Relaxed surfaces of SrCuSF (P4/nmm)

Miller indices refer to the conventional cell with roughly a = 3.9 Å, c = 8.6 Å. A slab's termination, or an adsorbate's site, needn't be the most stable one. Unless it was free, the lattice is the bulk crystal's, which may come from another functional.

A (102) slab (8 Cu, 8 F, 8 S and 8 Sr atoms), relaxed in r2SCAN:
32
Lattice="3.9352 0 0 0 11.7054 0 0 0 25.5951" pbc="T T F"
F 0.984 1.149 7.574
S 0.984 4.667 8.227
Cu 0.984 6.951 8.184
Sr 0.984 10.49 8.275
S 2.951 8.147 8.446
Sr 2.951 2.318 8.537
F 2.951 11.606 9.099
Cu 2.951 5.523 9.223
Cu 0.984 4.353 10.574
F 0.984 10.287 10.618
S 0.984 2.054 11.125
Sr 0.984 7.855 11.112
S 2.951 5.477 11.6
Sr 2.951 11.4 11.622
Cu 2.951 3.116 12.027
F 2.951 8.962 12.046
F 0.984 7.632 13.549
Cu 0.984 1.773 13.569
Sr 0.984 5.195 13.974
S 0.984 11.117 13.995
S 2.951 2.835 14.47
Sr 2.951 8.739 14.483
Cu 2.951 0.536 15.021
F 2.951 6.308 14.977
Cu 0.984 11.072 16.372
F 0.984 4.988 16.496
Sr 0.984 2.571 17.058
S 0.984 8.448 17.15
Sr 2.951 6.104 17.32
S 2.951 0.222 17.368
Cu 2.951 9.643 17.411
F 2.951 3.74 18.021

A (101) slab (6 Cu, 6 F, 6 S and 6 Sr atoms), relaxed in r2SCAN:
24
Lattice="3.9352 0 0 0 9.5162 0 0 0 25.5069" pbc="T T F"
S 0.984 6.363 7.832
F 0.984 2.639 8.139
Sr 2.951 3.998 8.675
Cu 2.951 7.086 8.672
Sr 0.984 0.527 9.472
F 2.951 1.847 9.925
Cu 0.984 6.461 10.161
S 2.951 8.065 10.75
S 0.984 4.52 11.329
F 0.984 1.093 11.805
Cu 2.951 5.891 11.802
Sr 2.951 2.418 12.418
Sr 0.984 8.478 13.089
F 2.951 0.287 13.702
Cu 0.984 5.005 13.705
S 2.951 6.376 14.178
S 0.984 2.831 14.757
Cu 2.951 4.435 15.346
F 0.984 9.048 15.582
Sr 2.951 0.852 16.035
Cu 0.984 3.809 16.835
Sr 0.984 6.898 16.832
F 2.951 8.256 17.368
S 2.951 4.532 17.675
